Relaxed point defects in As2O3 (Fd-3m)

Each is one defect in a periodic cell, named by the atoms that it adds and removes. Nearby atoms may have rearranged, and its site needn't be the most stable one. Unless it was free, the lattice is the bulk crystal's, which may come from another functional.

W in place of one As atom (As31O48W, charge -3), loosely relaxed in HSE06:
80
Lattice="0 10.9246 0 -10.9246 0 0 0 0 10.9246" pbc="T T T"
As -5.867 2.735 0.04
As -8.19 5.059 0.039
As -8.397 0.184 0.196
As -10.741 2.528 0.196
As -3.048 5.581 0.357
As -5.346 7.878 0.357
O -1.422 9.504 0.485
O -7.082 3.844 0.82
O -7.492 1.284 1.281
O -9.642 3.433 1.28
O -0.549 1.372 1.384
O -2.191 6.811 1.358
O -4.116 8.734 1.358
O -9.554 10.377 1.385
O -4.136 4.896 1.598
O -6.031 6.79 1.597
O -1.335 4.058 2.094
O -6.868 9.59 2.094
As -10.735 0.191 2.546
W -8.392 2.534 2.542
As -2.909 8.018 2.479
As -5.856 0.037 2.756
As -10.889 5.07 2.757
As -5.208 5.718 2.788
As -2.475 2.948 2.93
As -7.979 8.45 2.93
O -3.989 6.938 3.397
O -9.653 1.273 3.454
O -7.08 0.805 3.86
O -10.119 3.846 3.859
O -1.015 5.908 4.004
O -5.017 9.91 4.003
O -1.348 2.107 4.051
O -3.102 4.144 4.126
O -6.781 7.824 4.125
O -8.818 9.578 4.052
O -4.145 1.601 4.892
O -9.324 6.779 4.892
As -8.176 0.019 5.08
As -10.906 2.748 5.078
As -2.149 5.217 5.204
As -5.707 8.775 5.203
As -3.04 0.381 5.588
As -10.544 7.884 5.588
As -5.233 2.786 5.707
As -8.138 5.691 5.707
O -1.028 4.012 5.902
O -6.912 9.897 5.903
O -0.415 6.744 6.734
O -4.181 10.509 6.733
O -2.191 1.393 6.812
O -6.034 1.588 6.788
O -9.336 4.891 6.788
O -9.532 8.733 6.812
O -4.012 3.412 6.921
O -7.511 6.913 6.921
O -1.406 9.518 7.565
O -6.805 4.119 7.833
As -5.327 0.367 7.885
As -10.557 5.598 7.885
As -2.916 2.52 8.011
As -8.403 8.009 8.01
As -2.544 8.38 8.349
As -0.262 10.663 8.359
As -8.001 2.924 8.456
O -4.107 1.383 8.733
O -9.541 6.819 8.733
As -5.729 5.194 8.788
O -1.417 0.498 9.502
O -1.415 7.582 9.488
O -10.427 9.508 9.503
O -3.342 9.51 9.488
O -6.886 2.086 9.592
O -8.839 4.04 9.591
O -5.034 3.993 9.918
O -6.931 5.89 9.917
O -9.563 1.362 10.386
O -4.198 6.729 10.499
As -0.272 8.358 10.643
As -2.567 10.654 10.643

W in place of one As atom (As31O48W, charge -2, atomic moments summing to 1.5 μB), loosely relaxed in HSE06:
80
Lattice="0 10.9246 0 -10.9246 0 0 0 0 10.9246" pbc="T T T"
As -8.424 0.151 0.16
As -10.774 2.501 0.159
As -5.325 7.904 0.349
As -3.02 5.602 0.351
O -1.423 9.502 0.482
O -7.083 3.843 0.813
O -7.484 1.196 1.246
O -9.73 3.442 1.246
O -0.578 1.361 1.357
O -2.177 6.821 1.375
O -4.106 8.748 1.373
O -9.566 10.349 1.357
O -4.116 4.907 1.587
O -6.02 6.809 1.586
O -1.373 4.079 2.117
O -6.849 9.554 2.115
W -8.46 2.465 2.423
As -10.752 0.176 2.494
As -2.894 8.033 2.487
As -0.046 5.118 2.767
As -5.187 5.739 2.766
As -5.808 10.881 2.766
As -2.509 2.971 2.963
As -7.956 8.417 2.962
O -9.674 1.253 3.415
O -3.986 6.941 3.397
O -7.034 0.773 3.845
O -10.153 3.893 3.845
O -1.076 5.938 4.021
O -4.987 9.851 4.018
O -1.344 2.14 4.052
O -6.767 7.783 4.15
O -8.787 9.581 4.053
O -3.143 4.159 4.151
O -4.131 1.577 4.91
O -9.349 6.793 4.909
As -0.018 2.809 5.078
As -8.117 10.906 5.078
As -2.199 5.241 5.231
As -5.684 8.727 5.228
As -3.021 0.347 5.603
As -10.579 7.904 5.602
As -5.211 2.76 5.745
As -8.165 5.714 5.744
O -1.06 4.041 5.91
O -6.884 9.865 5.91
O -0.437 6.757 6.749
O -4.167 10.488 6.748
O -2.172 1.387 6.802
O -6.02 1.567 6.82
O -9.357 4.905 6.82
O -9.537 8.751 6.801
O -3.998 3.41 6.924
O -7.515 6.926 6.923
O -1.423 9.502 7.577
O -6.777 4.145 7.832
As -5.3 0.341 7.917
As -10.583 5.625 7.918
As -2.888 2.514 8.006
As -8.41 8.037 8.005
As -2.564 8.36 8.361
As -0.275 10.65 8.355
As -7.971 2.952 8.457
O -4.082 1.385 8.731
O -9.539 6.843 8.731
As -5.693 5.225 8.778
O -1.425 0.493 9.498
O -1.422 7.574 9.498
O -10.432 9.5 9.499
O -3.352 9.502 9.498
O -6.865 2.11 9.6
O -8.815 4.06 9.597
O -4.998 4.017 9.901
O -6.903 5.923 9.898
O -9.563 1.363 10.379
O -4.179 6.746 10.506
As -0.269 8.347 10.647
As -2.578 10.655 10.646
As -5.816 2.752 10.922
As -8.17 5.107 10.917

W in place of one As atom (As31O48W, charge +3), relaxed in HSE06:
80
Lattice="0 10.9246 0 -10.9246 0 0 0 0 10.9246" pbc="T T T"
As -10.85 2.455 0.185
As -8.033 4.884 0.274
As -2.942 5.548 0.403
As -5.501 7.561 0.351
O -1.62 9.519 0.545
O -7.7 0.943 0.943
O -0.722 1.316 1.313
O -9.568 3.044 1.284
O -9.811 10.214 1.253
O -2.2 6.838 1.424
O -7.148 3.619 1.455
O -4.301 8.649 1.509
O -4.026 4.789 1.598
O -6.037 6.579 1.719
O -6.775 9.456 2.015
W -8.088 2.131 2.129
O -1.223 4.129 2.2
As -5.179 10.148 2.271
As -10.851 0.189 2.451
As -2.895 7.91 2.643
As -5.089 5.517 2.839
O -9.569 1.288 3.039
As -2.384 2.997 2.999
As -0.042 5.252 2.973
As -7.954 8.474 2.99
O -3.994 6.805 3.479
O -7.147 1.46 3.617
O -4.737 9.652 3.906
O -8.641 9.868 3.881
O -1.221 2.2 4.129
O -10.177 4.105 4.102
O -1.172 6.062 4.112
O -3.104 4.168 4.17
O -6.803 7.875 4.21
O -4.025 1.596 4.792
As -8.034 0.274 4.882
O -9.407 6.954 5.011
As -5.668 8.795 5.211
As -0.04 2.975 5.25
As -2.289 5.31 5.31
As -5.088 2.837 5.52
As -2.942 0.4 5.552
O -6.688 10.248 5.602
As -10.645 8.035 5.737
As -8.251 5.854 5.845
O -1.17 4.113 6.061
O -6.036 1.718 6.582
O -4.162 10.578 6.657
O -2.199 1.423 6.841
O -3.992 3.478 6.806
O -9.404 5.022 6.948
O -0.493 6.862 6.856
O -9.57 8.878 6.916
O -7.56 7.037 7.023
As -5.499 0.352 7.567
O -1.514 9.528 7.614
As -2.893 2.643 7.911
O -6.8 4.216 7.874
As -10.641 5.748 8.03
As -8.467 8.127 8.111
As -2.665 8.366 8.364
As -0.458 10.743 8.358
As -7.952 2.995 8.472
O -4.3 1.509 8.652
As -5.664 5.214 8.795
O -9.566 6.931 8.868
O -1.62 0.545 9.518
O -6.774 2.021 9.457
O -1.513 7.617 9.526
O -3.497 9.491 9.49
O -10.575 9.641 9.639
O -4.733 3.908 9.651
O -8.641 3.887 9.865
As -5.179 2.275 10.15
O -9.81 1.256 10.211
O -6.684 5.605 10.248
O -4.161 6.653 10.579
As -2.743 10.636 10.636
As -0.457 8.361 10.74
As -9.013 10.679 10.676

I in place of one O atom (As32IO47, charge +1), loosely relaxed in r2SCAN+rVV10:
80
Lattice="0 10.9246 0 -10.9246 0 0 0 0 10.9246" pbc="T T T"
As -2.928 5.783 0.109
As -10.725 2.521 0.201
O -6.644 4.313 0.332
As -5.236 8.075 0.332
O -1.4 9.641 0.657
O -4.052 4.904 1.213
O -9.566 3.326 1.347
I -6.857 1.355 1.355
O -0.554 1.366 1.357
O -6.006 6.824 1.368
O -2.119 6.826 1.364
O -9.571 10.325 1.365
O -4.053 8.747 1.521
O -1.389 4.017 2.068
As -5.232 5.576 2.405
O -6.639 9.334 2.402
As -10.727 0.21 2.513
As -2.925 7.869 2.62
As -8.744 2.838 2.836
As -2.538 2.846 2.844
As -0.295 5.214 2.846
As -7.902 8.277 3.087
As -5.437 10.417 3.24
O -9.569 1.352 3.327
O -4.073 6.653 3.286
O -1.389 2.071 4.015
O -10.38 3.959 3.96
O -3.344 3.978 3.979
O -1.415 5.925 4.031
O -8.701 9.482 4.174
O -6.642 0.339 4.315
O -6.849 7.427 4.288
O -4.793 9.225 4.433
O -4.05 1.211 4.908
O -9.682 6.819 4.888
As -2.615 5.145 5.145
As -0.296 2.848 5.214
As -7.904 10.577 5.375
As -5.735 8.146 5.52
As -5.228 2.406 5.575
As -8.524 5.674 5.674
As -10.823 7.973 5.677
As -2.927 0.107 5.785
O -1.414 4.033 5.926
O -6.852 9.38 6.23
O -4.07 3.288 6.652
O -6.006 1.37 6.821
O -2.119 1.362 6.828
O -9.682 4.888 6.819
O -7.773 6.832 6.83
O -0.693 6.824 6.824
O -9.689 8.768 6.834
O -4.079 10.368 6.999
O -6.847 4.285 7.424
O -1.427 9.618 7.725
As -2.925 2.619 7.869
As -10.822 5.677 7.973
As -8.533 7.986 7.983
As -5.238 0.331 8.071
As -5.734 5.518 8.144
As -7.902 3.085 8.273
As -0.309 10.806 8.434
As -2.628 8.508 8.507
O -4.056 1.52 8.743
O -9.689 6.837 8.766
O -4.795 4.432 9.224
O -6.642 2.393 9.332
O -6.85 6.232 9.377
O -8.699 4.174 9.477
O -1.401 0.66 9.633
O -1.427 7.729 9.62
O -10.394 9.693 9.688
O -3.356 9.676 9.673
O -9.573 1.374 10.31
As -5.44 3.237 10.413
O -4.077 7 10.373
As -7.904 5.375 10.571
As -0.307 8.442 10.805
As -8.751 10.81 10.798
As -2.55 10.81 10.805

I in place of one O atom (As32IO47, charge -1), loosely relaxed in r2SCAN+rVV10:
80
Lattice="0 10.9246 0 -10.9246 0 0 0 0 10.9246" pbc="T T T"
As -2.943 5.81 0.118
As -10.723 2.543 0.174
As -8.464 0.35 0.274
O -6.715 4.224 0.384
As -5.273 8.073 0.45
O -1.292 9.549 0.644
I -5.433 0.74 0.746
O -4.055 4.889 1.214
O -9.471 3.245 1.266
O -9.579 10.281 1.346
O -0.512 1.352 1.358
O -2.125 6.797 1.394
O -6.022 6.771 1.467
O -4.065 8.692 1.645
As -8.269 2.162 2.116
O -1.267 4.017 2.095
As -10.672 0.167 2.517
As -5.212 5.504 2.451
O -6.647 9.308 2.469
As -2.905 7.792 2.686
As -2.386 2.804 2.83
As -0.184 5.198 2.919
As -7.927 8.27 3.136
O -9.432 1.276 3.211
O -4.06 6.575 3.347
As -5.398 10.348 3.329
O -3.266 3.925 3.942
O -1.258 2.078 4.039
O -1.41 5.936 4.024
O -10.329 4.092 4.104
O -6.687 0.382 4.214
O -8.749 9.498 4.177
O -6.936 7.433 4.402
O -4.866 9.147 4.602
O -4.051 1.204 4.905
O -9.746 6.857 4.922
As -2.596 5.113 5.124
As -0.181 2.913 5.218
As -7.974 10.685 5.293
As -5.213 2.443 5.504
As -8.586 5.717 5.715
As -10.919 7.989 5.686
As -5.889 8.182 5.684
As -2.951 0.105 5.838
O -1.41 4.016 5.95
O -6.98 9.511 6.254
O -4.067 3.34 6.582
O -2.14 1.382 6.83
O -6.036 1.47 6.772
O -0.779 6.83 6.825
O -9.806 8.802 6.845
O -9.748 4.925 6.858
O -7.896 6.901 6.897
O -4.139 10.438 7.049
O -6.943 4.402 7.434
O -1.504 9.613 7.691
As -2.927 2.68 7.813
As -10.918 5.696 7.99
As -8.677 8.057 8.041
As -5.299 0.453 8.079
As -5.887 5.676 8.181
As -7.954 3.151 8.269
As -0.259 10.725 8.401
As -2.679 8.537 8.558
O -4.098 1.649 8.708
O -9.805 6.862 8.794
O -4.877 4.589 9.152
O -6.684 2.473 9.317
O -8.768 4.207 9.489
O -6.973 6.262 9.507
O -10.416 9.535 9.524
O -1.325 0.626 9.582
O -1.486 7.675 9.618
O -3.312 9.714 9.751
O -9.629 1.404 10.245
As -5.429 3.328 10.356
O -4.119 7.026 10.443
As -7.986 5.317 10.678
As -0.228 8.389 10.712
As -2.378 10.812 10.858

I in place of one O atom (As32IO47, atomic moments summing to 0.8 μB), loosely relaxed in r2SCAN+rVV10:
80
Lattice="0 10.9246 0 -10.9246 0 0 0 0 10.9246" pbc="T T T"
As -2.945 5.793 0.108
As -10.699 2.529 0.179
As -8.339 0.458 0.429
O -6.764 4.243 0.361
As -5.26 8.081 0.364
O -1.255 9.551 0.618
O -4.094 4.884 1.178
I -5.167 1.362 1.348
O -9.509 3.292 1.3
O -0.504 1.354 1.359
O -6.037 6.81 1.388
O -2.154 6.812 1.367
O -9.494 10.354 1.386
O -4.09 8.74 1.578
O -1.246 4.063 2.118
As -8.331 2.274 2.241
As -5.243 5.545 2.407
O -6.733 9.383 2.377
As -10.671 0.184 2.526
As -2.93 7.832 2.633
As -2.346 2.838 2.861
As -0.17 5.244 2.946
As -8.004 8.296 3.06
O -9.486 1.319 3.273
O -4.095 6.622 3.289
As -5.526 10.352 3.29
O -3.256 3.951 3.965
O -1.413 5.971 4.044
O -1.236 2.11 4.085
O -10.32 4.125 4.128
O -6.74 0.37 4.225
O -8.785 9.5 4.151
O -6.956 7.454 4.27
O -4.9 9.184 4.494
O -4.08 1.173 4.9
O -9.736 6.84 4.898
As -2.589 5.14 5.144
As -0.164 2.95 5.258
As -8.014 10.636 5.32
As -5.233 2.404 5.551
As -5.905 8.142 5.569
As -8.593 5.674 5.672
As -10.905 7.975 5.672
As -2.941 0.099 5.817
O -1.411 4.045 5.978
O -6.971 9.45 6.204
O -4.092 3.288 6.635
O -6.038 1.385 6.81
O -2.157 1.358 6.842
O -9.737 4.904 6.839
O -0.765 6.824 6.814
O -7.858 6.853 6.846
O -9.764 8.774 6.818
O -4.122 10.382 7.02
O -6.965 4.273 7.457
O -1.457 9.596 7.681
As -2.939 2.628 7.854
As -10.907 5.684 7.97
As -8.632 8.022 8.006
As -5.271 0.358 8.085
As -5.914 5.572 8.141
As -8.025 3.072 8.296
As -0.209 10.694 8.398
As -2.632 8.505 8.523
O -4.108 1.574 8.752
O -9.765 6.835 8.761
O -4.913 4.493 9.186
O -6.762 2.381 9.39
O -6.976 6.222 9.444
O -8.808 4.17 9.491
O -10.356 9.512 9.517
O -1.275 0.595 9.587
O -1.449 7.66 9.606
O -3.289 9.686 9.712
O -9.518 1.401 10.337
As -5.552 3.296 10.354
O -4.117 7.006 10.393
As -8.032 5.341 10.62
As -0.19 8.376 10.694
As -2.363 10.78 10.821

I in place of one O atom (As32IO47, charge +1), relaxed in HSE06:
80
Lattice="0 10.9246 0 -10.9246 0 0 0 0 10.9246" pbc="T T T"
As -2.93 5.788 0.117
As -10.722 2.52 0.208
O -6.655 4.306 0.33
As -5.229 8.071 0.338
O -1.39 9.636 0.643
O -4.053 4.911 1.21
I -6.899 1.356 1.355
O -0.537 1.366 1.36
O -9.568 3.319 1.35
O -5.998 6.825 1.368
O -2.128 6.826 1.363
O -9.572 10.332 1.367
O -4.053 8.739 1.523
O -1.383 4.02 2.083
As -5.227 5.58 2.399
O -6.653 9.342 2.401
As -10.722 0.21 2.511
As -2.927 7.862 2.612
As -8.733 2.828 2.822
As -2.527 2.852 2.851
As -0.29 5.207 2.858
As -7.9 8.279 3.088
As -5.458 10.417 3.236
O -9.568 1.355 3.311
O -4.075 6.654 3.273
O -1.382 2.083 4.016
O -10.382 3.964 3.96
O -3.325 3.98 3.98
O -1.406 5.919 4.037
O -8.687 9.486 4.169
O -6.654 0.332 4.305
O -6.855 7.431 4.284
O -4.822 9.231 4.427
O -4.051 1.209 4.911
O -9.686 6.818 4.898
As -2.602 5.143 5.143
As -0.288 2.858 5.202
As -7.902 10.572 5.37
As -5.751 8.149 5.513
As -5.224 2.399 5.578
As -8.531 5.678 5.677
As -10.821 7.97 5.682
As -2.929 0.116 5.788
O -1.405 4.036 5.916
O -6.857 9.381 6.224
O -4.073 3.273 6.653
O -5.998 1.37 6.822
O -2.127 1.362 6.826
O -9.686 4.898 6.817
O -7.788 6.831 6.829
O -0.685 6.825 6.824
O -9.692 8.758 6.836
O -4.08 10.384 6.996
O -6.854 4.285 7.431
O -1.418 9.615 7.734
As -2.927 2.612 7.862
As -10.82 5.682 7.969
As -8.539 7.981 7.978
As -5.231 0.338 8.067
As -5.749 5.514 8.149
As -7.901 3.09 8.278
As -0.3 10.795 8.443
As -2.614 8.511 8.511
O -4.055 1.522 8.738
O -9.692 6.837 8.756
O -4.821 4.427 9.23
O -6.654 2.401 9.342
O -6.856 6.226 9.379
O -8.688 4.171 9.483
O -1.391 0.647 9.632
O -1.416 7.735 9.615
O -10.393 9.69 9.687
O -3.335 9.675 9.674
O -9.573 1.373 10.331
As -5.459 3.236 10.416
O -4.079 6.997 10.385
As -7.902 5.372 10.57
As -0.299 8.447 10.792
As -8.742 10.821 10.816
As -2.534 10.804 10.8

I in place of one O atom (As32IO47, atomic moments summing to 0.8 μB), relaxed in HSE06:
80
Lattice="0 10.9246 0 -10.9246 0 0 0 0 10.9246" pbc="T T T"
As -2.949 5.8 0.108
As -10.701 2.52 0.192
As -8.349 0.453 0.432
O -6.768 4.243 0.354
As -5.247 8.078 0.367
O -1.262 9.551 0.598
O -4.091 4.899 1.174
I -5.137 1.364 1.346
O -9.519 3.28 1.309
O -0.51 1.354 1.364
O -6.022 6.815 1.388
O -2.163 6.811 1.364
O -9.505 10.366 1.389
O -4.083 8.729 1.579
O -1.259 4.068 2.137
As -8.342 2.276 2.251
As -5.235 5.553 2.4
O -6.739 9.389 2.382
As -10.675 0.191 2.524
As -2.929 7.826 2.629
As -2.352 2.851 2.879
As -0.18 5.242 2.952
As -8 8.305 3.065
O -9.497 1.322 3.268
O -4.093 6.624 3.278
As -5.54 10.355 3.29
O -3.251 3.959 3.976
O -1.246 2.125 4.091
O -10.336 4.127 4.13
O -1.411 5.966 4.053
O -6.745 0.357 4.232
O -8.776 9.498 4.156
O -6.956 7.464 4.268
O -4.912 9.19 4.484
O -4.078 1.169 4.914
O -9.738 6.841 4.901
As -2.582 5.14 5.148
As -0.17 2.955 5.257
As -8.011 10.626 5.323
As -5.228 2.396 5.558
As -5.907 8.148 5.558
As -8.6 5.681 5.672
As -10.901 7.972 5.673
As -2.944 0.102 5.823
O -1.406 4.051 5.977
O -6.969 9.446 6.201
O -4.093 3.274 6.637
O -6.024 1.384 6.815
O -2.166 1.359 6.839
O -9.737 4.91 6.835
O -7.859 6.849 6.84
O -0.748 6.823 6.817
O -9.764 8.762 6.818
O -4.118 10.393 7.022
O -6.965 4.273 7.459
O -1.448 9.592 7.684
As -2.94 2.624 7.848
As -10.9 5.682 7.967
As -8.633 8.009 7.996
As -5.26 0.363 8.083
As -5.913 5.562 8.142
As -8.019 3.076 8.298
As -0.211 10.691 8.4
As -2.619 8.503 8.519
O -4.101 1.575 8.742
O -9.761 6.829 8.752
O -4.925 4.486 9.188
O -6.765 2.389 9.389
O -6.975 6.211 9.438
O -8.793 4.173 9.488
O -10.365 9.512 9.513
O -1.28 0.586 9.58
O -1.438 7.666 9.595
O -3.276 9.677 9.702
O -9.524 1.399 10.355
As -5.567 3.299 10.352
O -4.114 7.007 10.399
As -8.026 5.34 10.615
As -0.194 8.382 10.686
As -2.365 10.771 10.804

I in place of one O atom (As32IO47, charge -1), relaxed in HSE06:
80
Lattice="0 10.9246 0 -10.9246 0 0 0 0 10.9246" pbc="T T T"
As -2.95 5.815 0.128
As -10.725 2.534 0.183
As -8.454 0.361 0.298
O -6.717 4.226 0.364
As -5.261 8.084 0.455
O -1.295 9.557 0.618
I -5.424 0.72 0.729
O -4.057 4.903 1.218
O -9.478 3.234 1.27
O -0.515 1.356 1.362
O -2.134 6.801 1.39
O -9.574 10.306 1.355
O -6.008 6.785 1.46
O -4.054 8.692 1.642
As -8.275 2.156 2.106
O -1.277 4.027 2.115
As -5.21 5.522 2.445
As -10.677 0.178 2.512
O -6.644 9.31 2.482
As -2.903 7.794 2.676
As -2.39 2.818 2.844
As -0.189 5.2 2.926
As -7.922 8.274 3.139
O -9.438 1.282 3.197
O -4.061 6.587 3.329
As -5.402 10.347 3.329
O -1.268 2.098 4.048
O -3.262 3.934 3.953
O -1.407 5.93 4.033
O -10.34 4.093 4.101
O -6.684 0.365 4.217
O -8.736 9.5 4.175
O -6.939 7.433 4.395
O -4.884 9.146 4.603
O -4.05 1.206 4.923
O -9.755 6.853 4.921
As -2.586 5.114 5.128
As -0.184 2.922 5.215
As -7.965 10.676 5.292
As -5.209 2.434 5.526
As -8.598 5.716 5.71
As -10.921 7.979 5.684
As -5.903 8.178 5.674
As -2.955 0.112 5.846
O -1.404 4.023 5.945
O -6.982 9.503 6.252
O -4.067 3.323 6.596
O -2.145 1.38 6.831
O -6.02 1.456 6.787
O -9.753 4.93 6.85
O -0.776 6.825 6.82
O -9.813 8.787 6.837
O -7.912 6.896 6.887
O -4.136 10.448 7.053
O -6.948 4.395 7.435
O -1.493 9.608 7.699
As -2.921 2.67 7.813
As -10.917 5.695 7.978
As -8.684 8.049 8.029
As -5.285 0.451 8.091
As -5.904 5.669 8.178
As -7.949 3.151 8.274
As -0.256 10.716 8.41
As -2.665 8.535 8.555
O -4.083 1.641 8.703
O -9.808 6.856 8.774
O -4.9 4.588 9.152
O -6.684 2.479 9.321
O -8.755 4.203 9.49
O -6.978 6.265 9.498
O -10.408 9.534 9.523
O -1.326 0.607 9.585
O -1.476 7.683 9.61
O -3.301 9.706 9.742
O -9.619 1.404 10.277
As -5.437 3.324 10.354
O -4.12 7.03 10.458
As -7.98 5.318 10.665
As -0.227 8.399 10.7
As -2.389 10.806 10.845

Ru in place of one As atom (As31O48Ru, charge -1), loosely relaxed in r2SCAN+rVV10:
80
Lattice="0 10.9246 0 -10.9246 0 0 0 0 10.9246" pbc="T T T"
As -8.16 5.045 0.016
As -8.453 0.127 0.12
As -10.777 2.484 0.137
As -3.015 5.596 0.341
As -5.337 7.887 0.34
O -1.479 9.466 0.47
O -7.057 3.83 0.846
O -7.529 1.196 1.187
O -9.687 3.378 1.208
O -0.597 1.342 1.335
O -9.592 10.318 1.325
O -2.169 6.817 1.371
O -4.122 8.75 1.363
O -4.103 4.89 1.594
O -6.03 6.796 1.596
O -1.333 4.067 2.12
O -6.866 9.566 2.106
Ru -8.438 2.44 2.429
As -10.773 0.149 2.48
As -2.893 8.043 2.477
As -5.844 10.909 2.743
As 0.001 5.087 2.779
As -5.165 5.742 2.775
As -2.489 2.971 2.965
As -7.96 8.42 2.965
O -9.686 1.22 3.377
O -3.979 6.945 3.412
O -7.052 0.836 3.828
O -10.088 3.881 3.872
O -1.033 5.935 4.021
O -8.805 9.587 4.046
O -5.001 9.891 4.001
O -1.33 2.13 4.058
O -3.129 4.164 4.16
O -6.769 7.79 4.164
O -4.098 1.591 4.889
O -9.339 6.825 4.911
As -8.154 0.016 5.045
As -10.921 2.786 5.078
As -2.165 5.244 5.24
As -5.689 8.77 5.231
As -3.01 0.341 5.597
As -10.589 7.917 5.611
As -5.162 2.775 5.735
As -8.156 5.763 5.761
O -1.031 4.028 5.928
O -6.907 9.911 5.902
O -0.441 6.742 6.741
O -4.19 10.489 6.722
O -2.164 1.372 6.816
O -6.027 1.595 6.789
O -9.337 4.905 6.822
O -9.555 8.768 6.823
O -3.977 3.415 6.938
O -7.508 6.956 6.953
O -1.47 9.467 7.529
O -6.766 4.163 7.789
As -5.333 0.342 7.884
As -10.589 5.607 7.913
As -2.891 2.481 8.038
As -8.444 8.047 8.046
As -2.612 8.32 8.326
As -0.32 10.623 8.324
As -7.961 2.967 8.418
O -4.12 1.368 8.743
As -5.688 5.23 8.774
O -9.555 6.822 8.762
O -1.479 0.465 9.468
O -1.47 7.526 9.473
O -10.476 9.467 9.47
O -3.416 9.463 9.466
O -6.867 2.113 9.567
O -8.809 4.049 9.584
O -4.998 4.001 9.894
O -6.908 5.897 9.914
O -9.595 1.33 10.304
O -4.194 6.722 10.489
As -0.319 8.323 10.627
As -2.626 10.617 10.62
As -5.847 2.744 10.913

Ru in place of one As atom (As31O48Ru, charge +1, atomic moments summing to 1.9 μB), loosely relaxed in r2SCAN+rVV10:
80
Lattice="0 10.9246 0 -10.9246 0 0 0 0 10.9246" pbc="T T T"
As -8.019 5.01 0.031
As -10.78 2.476 0.166
As -2.96 5.611 0.332
As -5.334 7.836 0.304
O -1.515 9.528 0.508
O -6.951 3.666 0.842
O -7.587 1.021 1.021
O -0.608 1.352 1.346
O -9.534 3.201 1.274
O -9.669 10.275 1.3
O -2.164 6.835 1.395
O -4.165 8.719 1.368
O -6.034 6.719 1.546
O -4.054 4.857 1.555
O -6.864 9.505 2.068
Ru -8.263 2.224 2.224
O -1.243 4.114 2.202
As -10.782 0.168 2.469
As -2.936 8.03 2.503
As -5.157 5.674 2.726
As -5.708 10.742 2.671
As -2.426 3.002 3.012
As -0.062 5.243 2.97
As -7.973 8.395 2.977
O -9.534 1.272 3.198
O -4.023 6.903 3.407
O -6.952 0.832 3.663
O -8.768 9.659 4.006
O -4.94 9.788 3.973
O -1.249 2.185 4.126
O -10.17 4.063 4.082
O -1.172 6.052 4.129
O -3.147 4.171 4.178
O -6.794 7.754 4.165
O -4.06 1.554 4.847
As -8.022 0.028 5.006
O -9.419 6.89 4.968
As -5.666 8.684 5.21
As -0.069 2.953 5.258
As -2.316 5.302 5.311
As -2.965 0.332 5.604
As -5.162 2.728 5.663
As -10.639 8.001 5.705
As -8.255 5.787 5.796
O -6.832 9.912 5.84
O -1.176 4.117 6.065
O -6.041 1.55 6.71
O -4.164 10.462 6.696
O -2.167 1.394 6.827
O -0.494 6.834 6.838
O -4.027 3.409 6.89
O -9.419 4.959 6.901
O -9.545 8.831 6.883
O -7.536 6.966 6.97
O -1.472 9.516 7.555
As -5.339 0.309 7.828
O -6.789 4.166 7.755
As -2.939 2.506 8.018
As -10.641 5.702 8.006
As -8.428 8.074 8.078
As -2.618 8.356 8.334
As -0.354 10.685 8.347
As -7.971 2.98 8.398
O -4.169 1.374 8.707
As -5.662 5.211 8.689
O -9.545 6.879 8.839
O -1.511 0.529 9.505
O -6.861 2.073 9.506
O -1.476 7.58 9.498
O -3.437 9.494 9.47
O -10.499 9.551 9.535
O -8.764 4.011 9.662
O -4.938 3.975 9.796
O -6.83 5.846 9.913
O -9.667 1.306 10.273
O -4.158 6.702 10.457
As -2.679 10.651 10.628
As -5.709 2.673 10.747
As -0.36 8.366 10.669
As -8.655 10.889 10.885

Ru in place of one As atom (As31O48Ru, charge +3), loosely relaxed in r2SCAN+rVV10:
80
Lattice="0 10.9246 0 -10.9246 0 0 0 0 10.9246" pbc="T T T"
As -10.896 2.366 0.116
As -8.53 0.082 0.154
As -3.197 5.459 0.265
As -5.353 7.92 0.322
O -7.106 3.902 0.63
O -1.427 9.476 0.635
O -7.549 1.337 1.134
O -9.684 3.404 1.08
O -0.624 1.343 1.409
O -4.12 8.667 1.424
O -9.568 10.362 1.433
O -4.289 4.807 1.514
O -6.145 6.798 1.486
O -2.215 6.589 1.577
Ru -8.241 2.779 2.066
O -1.428 4.056 2.155
O -6.792 9.566 2.187
As -0.775 5.665 2.471
As -10.583 0.374 2.613
As -5.392 5.69 2.673
As -3.07 7.992 2.667
As -5.625 10.721 2.928
As -2.571 2.938 3.033
As -7.982 8.469 3.022
O -9.411 1.607 3.078
O -7.613 3.631 3.329
O -4.166 6.8 3.418
O -6.736 0.649 4.052
O -1.303 2.207 4.132
O -1.324 5.999 4.11
O -4.815 9.599 4.127
O -8.721 9.683 4.131
O -3.307 4.107 4.174
O -6.807 7.706 4.171
O -4.077 1.455 4.873
O -9.481 6.923 4.912
As -7.904 10.852 5.229
As -2.506 5.272 5.287
As -5.671 8.487 5.323
As -3.025 0.201 5.567
As -5.258 2.605 5.668
As -8.324 5.789 5.699
As -10.667 8.023 5.706
As -0.692 2.528 5.752
O -1.343 4.124 6.102
O -6.774 9.706 6.058
O -2.094 1.555 6.7
O -6.024 1.435 6.792
O -9.499 4.927 6.763
O -0.549 6.826 6.797
O -4.052 10.444 6.821
O -4.102 3.381 6.85
O -7.572 6.905 6.91
O -9.568 8.802 6.907
O -6.79 4.148 7.613
O -1.394 9.541 7.675
As -5.275 0.264 7.938
As -10.682 5.656 7.922
As -3.015 2.632 8.043
As -8.431 8.009 8.055
As -7.982 2.967 8.264
As -2.541 8.375 8.446
As -5.722 5.282 8.506
As -0.232 10.647 8.47
O -4.074 1.391 8.713
O -9.557 6.79 8.787
O -8.834 4.052 9.43
O -6.872 2.142 9.452
O -1.383 0.526 9.631
O -1.41 7.57 9.597
O -10.375 9.516 9.648
O -3.346 9.52 9.588
O -4.995 4.09 9.702
O -6.895 5.959 9.694
O -9.618 1.312 10.362
O -4.176 6.751 10.5
As -8.209 5.201 10.641
As -5.799 2.818 10.706
As -0.276 8.345 10.753
As -2.56 10.637 10.76
